Relaxed structures from a DFT study of interstitial O in Y2O3 (Ia-3)

They can include metastable forms, forms that only their symmetry keeps from distorting, and reference structures, such as a clean host or a free molecule. Many lattices were held, and may come from another functional. Learned potentials proposed many of the starting structures, and made any amorphous part.

A supercell with the defect (97 O and 64 Y atoms, charge +1, net moment 1 μB), relaxed in HSE06:
161
Lattice="0 -10.6089 -10.6089 -10.6089 10.6089 0 10.6089 0 -10.6089" pbc="T T T"
O 6.783 -6.685 -20.169
O 9.558 -9.123 -19.837
O 1.362 -1.052 -19.727
Y 7.601 -5.304 -18.564
Y -2.314 0.003 -18.564
Y 5.3 -2.653 -18.221
Y -0.01 2.655 -18.219
O 9.219 -6.35 -17.403
O 3.913 -4.254 -17.405
O 1.38 1.052 -17.403
O 6.34 -6.792 -17.295
O 1.039 -3.803 -17.295
O -1.044 -1.483 -17.295
O 6.783 -3.921 -16.961
O 3.818 -1.369 -16.955
O -1.496 1.381 -16.958
Y 7.945 -7.611 -15.917
Y 0.009 -5.261 -15.909
Y 5.296 -5.305 -15.918
Y 10.593 -5.307 -15.914
Y 2.657 -2.987 -15.912
Y -2.641 -2.291 -15.913
Y 0.003 0.017 -15.915
Y 2.661 2.329 -15.93
O 3.797 -6.683 -14.876
O -1.491 -3.908 -14.861
O 9.104 -3.927 -14.866
O 1.492 -1.365 -14.868
O -3.828 1.37 -14.878
O 4.254 -3.813 -14.535
O -4.267 -1.512 -14.536
O 6.334 -1.482 -14.54
O 1.058 1.511 -14.54
O -1.057 3.812 -14.533
O 3.904 -9.569 -14.427
O 6.673 -6.353 -14.427
O 1.378 -4.241 -14.427
O -1.383 -1.033 -14.431
O 3.939 1.078 -14.445
Y 5.291 -7.96 -13.619
Y 0.005 -2.629 -13.606
Y 2.998 -5.297 -13.269
Y -3.005 0.002 -13.273
Y 2.312 0.018 -13.267
Y -2.319 5.298 -13.266
Y -2.278 -5.273 -13.232
Y 7.605 -0.024 -13.239
Y 0.027 -7.962 -12.861
Y -5.312 -2.638 -12.884
Y 5.291 -2.648 -12.92
Y -0.011 2.649 -12.918
O 1.385 -6.335 -12.085
O -3.934 -4.273 -12.113
O 6.675 -4.258 -12.099
O -6.705 -1.062 -12.108
O 3.92 -1.036 -12.104
O -1.389 1.043 -12.1
O 1.365 4.258 -12.09
O 4.26 -6.791 -11.998
O -1.044 -3.801 -11.983
O 1.044 -1.474 -11.991
O -4.275 1.484 -12.002
O 6.341 1.494 -11.986
O 4.251 3.812 -11.993
O -1.057 6.791 -11.983
O 1.478 -9.235 -11.651
O 3.813 -3.921 -11.654
O -3.817 -1.391 -11.665
O 1.482 1.385 -11.656
O -1.491 -6.678 -11.635
O 6.781 -1.387 -11.648
O -1.506 3.922 -11.648
Y 2.616 -7.588 -10.636
Y -0.002 -5.292 -10.59
Y 5.291 -5.299 -10.621
Y -2.654 -2.998 -10.6
Y -7.977 -2.315 -10.609
Y 2.646 -2.299 -10.611
Y -5.314 -0.047 -10.648
Y -0.002 0.002 -10.609
Y 5.295 0.007 -10.607
Y 10.594 -0.005 -10.606
Y -2.658 2.29 -10.619
Y 7.947 2.308 -10.602
Y 2.645 2.994 -10.602
Y -0.004 5.296 -10.618
Y 5.296 5.299 -10.601
Y -2.662 7.621 -10.628
O 1.495 -3.92 -9.555
O -1.497 -1.377 -9.565
O -6.849 1.332 -9.635
O 3.807 1.38 -9.564
O 1.47 6.68 -9.564
O -1.5 9.224 -9.564
O -3.825 3.909 -9.51
O 1.031 -6.787 -9.223
O -4.265 -3.812 -9.235
O -6.367 -1.506 -9.234
O 4.258 -1.496 -9.228
O -3.94 0.982 -9.19
O -1.064 1.492 -9.22
O 1.025 3.813 -9.223
O -6.724 4.253 -9.176
O -4.252 6.792 -9.229
O -1.387 -4.254 -9.117
O 1.375 -1.04 -9.121
O 6.677 1.044 -9.114
O 3.911 4.257 -9.117
O -1.388 6.345 -9.109
Y -5.417 2.533 -8.503
Y -0.004 -2.651 -8.307
Y 5.297 2.652 -8.298
Y -0.002 7.971 -8.303
Y -7.635 -0.026 -7.956
Y -2.314 -0.003 -7.961
Y 2.995 0.002 -7.959
Y 2.296 5.306 -7.958
Y -2.952 5.365 -8.012
Y 2.313 -5.307 -7.948
Y -0.011 2.646 -7.605
Y -5.316 7.959 -7.611
O -3.929 -1.037 -6.797
O 1.379 1.049 -6.802
O -4.797 3.978 -6.811
O -3.933 9.546 -6.794
O 1.039 -3.815 -6.686
O -1.054 -1.5 -6.691
O -6.369 1.493 -6.743
O 4.25 1.488 -6.679
O -4.017 2.916 -6.702
O -1.482 4.225 -6.72
O -6.672 6.347 -6.744
O 3.8 -1.386 -6.353
O 1.451 3.932 -6.351
O -3.798 6.648 -6.351
O -1.446 1.349 -6.32
O -9.124 3.931 -6.349
Y -2.662 -2.306 -5.305
Y -5.294 0.015 -5.322
Y 0.02 -0.04 -5.314
Y 5.288 -0.007 -5.304
Y 2.634 2.306 -5.303
Y -7.998 7.621 -5.308
Y -2.405 2.885 -5.071
Y -5.321 5.491 -5.122
O -6.763 3.974 -4.252
O 1.482 -1.39 -4.25
O -3.783 1.368 -4.218
O 1.016 1.483 -3.922
O -3.862 4.248 -3.887
O -6.406 6.86 -3.869
O -1.387 -1.051 -3.814
O -0.93 3.871 -3.843
O -9.248 6.343 -3.811
Y -0.017 -2.66 -2.993
Y -5.295 2.662 -3.004
Y 2.289 -0.006 -2.652
Y -7.647 5.306 -2.619
O -1.39 1.048 -1.489
O -9.581 9.116 -1.377
O -6.807 6.676 -1.028
